Relaxed surfaces of HoHfPt6 (P4/mmm)

Miller indices refer to the conventional cell with roughly a = 4.1 Å, c = 8.1 Å. A slab's termination, or an adsorbate's site, needn't be the most stable one. Unless it was free, the lattice is the bulk crystal's, which may come from another functional.

A (112) slab with Ho4Pt12 beyond the crystal's formula (3 Hf, 7 Ho and 30 Pt atoms), relaxed in r2SCAN:
40
Lattice="5.7094 0 0 0 9.9015 0 0 0 24.7454" pbc="T T F"
Ho 2.855 1.671 7.541
Ho 0 6.609 7.572
Pt 0 1.618 7.748
Pt 1.442 4.147 7.738
Pt 4.268 4.147 7.738
Pt 2.855 6.612 7.764
Pt 1.397 9.109 7.776
Pt 4.313 9.109 7.776
Hf 0 0.027 9.978
Pt 1.427 2.437 10.024
Pt 4.282 2.437 10.024
Pt 0 5.002 10.045
Ho 2.855 4.964 10.029
Pt 2.855 0.001 10.063
Pt 1.414 7.49 10.089
Pt 4.295 7.49 10.089
Pt 1.423 0.787 12.328
Pt 4.286 0.787 12.328
Ho 0 3.317 12.373
Pt 2.855 3.317 12.373
Pt 1.423 5.848 12.417
Pt 4.286 5.848 12.417
Pt 0 8.268 12.373
Hf 2.855 8.268 12.373
Pt 0 1.633 14.701
Ho 2.855 1.671 14.716
Pt 1.427 4.197 14.722
Pt 4.282 4.197 14.722
Pt 2.855 6.633 14.682
Pt 1.414 9.046 14.657
Pt 4.295 9.046 14.657
Hf 0 6.608 14.767
Pt 2.855 0.023 16.981
Pt 1.442 2.488 17.007
Pt 4.268 2.488 17.007
Pt 0 5.016 16.997
Pt 1.397 7.428 16.969
Pt 4.313 7.428 16.969
Ho 0 0.026 17.173
Ho 2.855 4.963 17.205

A (112) slab with Ho4Pt12 beyond the crystal's formula (8 Hf, 12 Ho and 60 Pt atoms), relaxed in r2SCAN:
80
Lattice="9.9015 0 0 0 11.4187 0 0 0 24.7454" pbc="T T F"
Ho 1.666 8.564 7.537
Ho 6.608 0.008 7.568
Ho 6.608 5.701 7.568
Pt 1.624 0.061 7.741
Pt 4.086 1.47 7.721
Pt 4.086 4.239 7.721
Pt 1.624 5.648 7.741
Pt 4.139 7.142 7.733
Pt 4.139 9.986 7.733
Pt 9.157 1.436 7.769
Hf 1.676 2.855 7.826
Pt 6.599 2.855 7.75
Pt 9.157 4.273 7.769
Pt 9.118 7.082 7.773
Pt 6.609 8.564 7.762
Pt 9.118 10.046 7.773
Pt 5.001 0.005 10.03
Pt 2.442 1.425 10.047
Ho 4.97 2.855 10.015
Pt 2.442 4.284 10.047
Hf 0.022 5.714 9.976
Pt 5.001 5.704 10.03
Pt 2.428 7.136 10.01
Ho 4.958 8.564 10.023
Pt 2.428 9.992 10.01
Hf 0.022 11.414 9.976
Pt 7.495 1.413 10.074
Pt 0.007 2.855 10.083
Pt 7.495 4.296 10.074
Pt 7.486 7.123 10.082
Pt 9.899 8.564 10.053
Pt 7.486 10.005 10.082
Pt 0.786 1.418 12.344
Pt 0.786 4.292 12.344
Pt 0.784 7.135 12.328
Pt 0.784 9.993 12.328
Pt 8.268 0 12.373
Pt 5.849 1.418 12.401
Pt 3.317 2.855 12.373
Hf 8.268 2.855 12.373
Pt 5.849 4.292 12.401
Ho 3.317 5.728 12.373
Pt 8.268 5.71 12.373
Pt 5.85 7.135 12.417
Pt 3.317 8.564 12.373
Hf 8.268 8.564 12.373
Pt 5.85 9.993 12.417
Ho 3.317 11.4 12.373
Pt 1.634 0.005 14.716
Pt 4.193 1.425 14.698
Pt 9.041 1.413 14.671
Ho 1.664 2.855 14.731
Pt 6.628 2.855 14.663
Pt 4.193 4.284 14.698
Pt 9.041 4.296 14.671
Pt 1.634 5.704 14.716
Pt 4.207 7.136 14.735
Pt 9.051 7.123 14.664
Ho 1.677 8.564 14.723
Pt 6.638 8.564 14.692
Pt 4.207 9.992 14.735
Pt 9.051 10.005 14.664
Hf 6.612 5.714 14.769
Hf 6.612 11.414 14.769
Hf 4.958 2.855 16.919
Pt 5.011 0.061 17.004
Pt 7.38 1.436 16.976
Pt 2.549 1.47 17.024
Pt 0.036 2.855 16.995
Pt 2.549 4.239 17.024
Pt 7.38 4.273 16.976
Pt 5.011 5.648 17.004
Pt 2.495 7.142 17.012
Pt 7.418 7.082 16.973
Pt 0.026 8.564 16.983
Pt 2.495 9.986 17.012
Pt 7.418 10.046 16.973
Ho 0.027 0.008 17.178
Ho 0.027 5.701 17.178
Ho 4.969 8.564 17.209

A (112) slab (5 Hf, 5 Ho and 30 Pt atoms), relaxed in r2SCAN:
40
Lattice="5.7094 0 0 0 9.9015 0 0 0 24.7454" pbc="T T F"
Ho 0 6.612 7.563
Pt 0 1.634 7.74
Pt 1.462 4.082 7.717
Pt 4.247 4.082 7.717
Pt 2.855 6.597 7.749
Hf 2.855 1.678 7.819
Pt 1.417 9.174 7.769
Pt 4.293 9.174 7.769
Hf 0 0.018 9.975
Pt 1.425 2.435 10.036
Pt 4.284 2.435 10.036
Pt 0 5.001 10.013
Ho 2.855 4.966 10.008
Pt 2.855 0.005 10.076
Pt 1.412 7.493 10.066
Pt 4.297 7.493 10.066
Pt 1.421 0.784 12.345
Pt 4.289 0.784 12.345
Ho 0 3.317 12.373
Pt 2.855 3.317 12.373
Pt 1.421 5.851 12.4
Pt 4.289 5.851 12.4
Pt 0 8.268 12.373
Hf 2.855 8.268 12.373
Pt 0 1.634 14.732
Ho 2.855 1.669 14.737
Pt 1.425 4.2 14.71
Pt 4.284 4.2 14.71
Pt 2.855 6.63 14.669
Pt 1.412 9.044 14.679
Pt 4.297 9.044 14.679
Hf 0 6.617 14.77
Hf 2.855 4.956 16.927
Pt 2.855 0.038 16.997
Pt 1.462 2.553 17.028
Pt 4.247 2.553 17.028
Pt 0 5 17.005
Pt 1.417 7.362 16.977
Pt 4.293 7.362 16.977
Ho 0 0.023 17.183

A (112) slab with Ho2Pt14 beyond the crystal's formula (3 Hf, 5 Ho and 32 Pt atoms), relaxed in r2SCAN:
40
Lattice="5.7094 0 0 0 9.9015 0 0 0 24.7454" pbc="T T F"
Ho 0 6.606 7.559
Pt 2.855 1.663 7.693
Pt 0 1.657 7.792
Pt 1.456 4.048 7.762
Pt 4.253 4.048 7.762
Pt 2.855 6.588 7.763
Pt 1.452 9.178 7.831
Pt 4.258 9.178 7.831
Hf 0 0.017 10.008
Pt 0 4.996 9.983
Ho 2.855 4.95 10.01
Pt 2.855 0.005 10.143
Pt 1.438 2.403 10.077
Pt 4.271 2.403 10.077
Pt 1.411 7.497 10.058
Pt 4.298 7.497 10.058
Pt 1.419 0.784 12.385
Pt 4.29 0.784 12.385
Ho 0 3.317 12.373
Pt 2.855 3.317 12.373
Pt 1.419 5.85 12.361
Pt 4.29 5.85 12.361
Pt 0 8.268 12.373
Hf 2.855 8.268 12.373
Pt 2.855 6.63 14.602
Ho 2.855 1.684 14.735
Pt 1.438 4.232 14.668
Pt 4.271 4.232 14.668
Hf 0 6.618 14.737
Pt 1.411 9.039 14.688
Pt 4.298 9.039 14.688
Pt 0 1.639 14.762
Pt 1.452 7.358 16.914
Pt 4.258 7.358 16.914
Pt 2.855 0.047 16.982
Pt 1.456 2.587 16.984
Pt 4.253 2.587 16.984
Pt 0 4.978 16.953
Pt 2.855 4.972 17.052
Ho 0 0.028 17.187

A (112) slab with Ho2Pt14 beyond the crystal's formula (8 Hf, 10 Ho and 62 Pt atoms), relaxed in r2SCAN:
80
Lattice="9.9015 0 0 0 11.4187 0 0 0 24.7454" pbc="T T F"
Ho 6.611 5.718 7.573
Ho 6.611 11.41 7.573
Pt 4.086 1.467 7.697
Pt 6.601 2.855 7.731
Pt 4.086 4.242 7.697
Pt 1.676 8.564 7.7
Pt 9.18 1.415 7.783
Hf 1.692 2.855 7.835
Pt 9.18 4.294 7.783
Pt 1.651 5.732 7.773
Pt 4.043 7.153 7.757
Pt 9.191 7.157 7.814
Pt 6.588 8.564 7.755
Pt 4.043 9.975 7.757
Pt 9.191 9.971 7.814
Pt 1.651 11.396 7.773
Hf 0.016 0.001 9.998
Pt 2.43 1.419 10.033
Ho 4.962 2.855 9.991
Pt 2.43 4.291 10.033
Hf 0.016 5.709 9.998
Pt 4.995 5.712 10.001
Ho 4.959 8.564 10.008
Pt 4.995 11.416 10.001
Pt 7.492 1.419 10.065
Pt 9.9 2.855 10.088
Pt 7.492 4.29 10.065
Pt 7.5 7.117 10.055
Pt 2.409 7.151 10.078
Pt 0.006 8.564 10.136
Pt 2.409 9.977 10.078
Pt 7.5 10.011 10.055
Pt 8.268 0.009 12.373
Pt 0.79 1.424 12.363
Pt 5.845 1.424 12.382
Pt 3.317 2.855 12.373
Hf 8.268 2.855 12.373
Pt 0.79 4.285 12.363
Pt 5.845 4.285 12.382
Ho 3.317 5.714 12.373
Pt 8.268 5.7 12.373
Pt 0.778 7.126 12.373
Pt 5.856 7.126 12.373
Pt 3.317 8.564 12.373
Hf 8.268 8.564 12.373
Pt 0.778 10.002 12.373
Pt 5.856 10.002 12.373
Ho 3.317 11.414 12.373
Pt 6.628 8.564 14.609
Hf 6.618 0.001 14.748
Pt 4.204 1.419 14.712
Pt 9.044 1.419 14.68
Pt 6.636 2.855 14.657
Pt 4.204 4.291 14.712
Pt 9.044 4.29 14.68
Pt 1.64 5.712 14.744
Hf 6.618 5.709 14.748
Pt 9.036 7.117 14.69
Pt 4.225 7.151 14.668
Ho 1.675 8.564 14.737
Pt 4.225 9.977 14.668
Pt 9.036 10.011 14.69
Pt 1.64 11.416 14.744
Ho 1.673 2.855 14.754
Hf 4.943 2.855 16.91
Pt 7.345 7.157 16.931
Pt 7.345 9.971 16.931
Pt 7.356 1.415 16.962
Pt 2.548 1.467 17.048
Pt 0.034 2.855 17.014
Pt 2.548 4.242 17.048
Pt 7.356 4.294 16.962
Pt 4.984 5.732 16.973
Pt 2.592 7.153 16.988
Pt 0.047 8.564 16.991
Pt 4.958 8.564 17.045
Pt 2.592 9.975 16.988
Pt 4.984 11.396 16.973
Ho 0.023 5.718 17.173
Ho 0.023 11.41 17.173
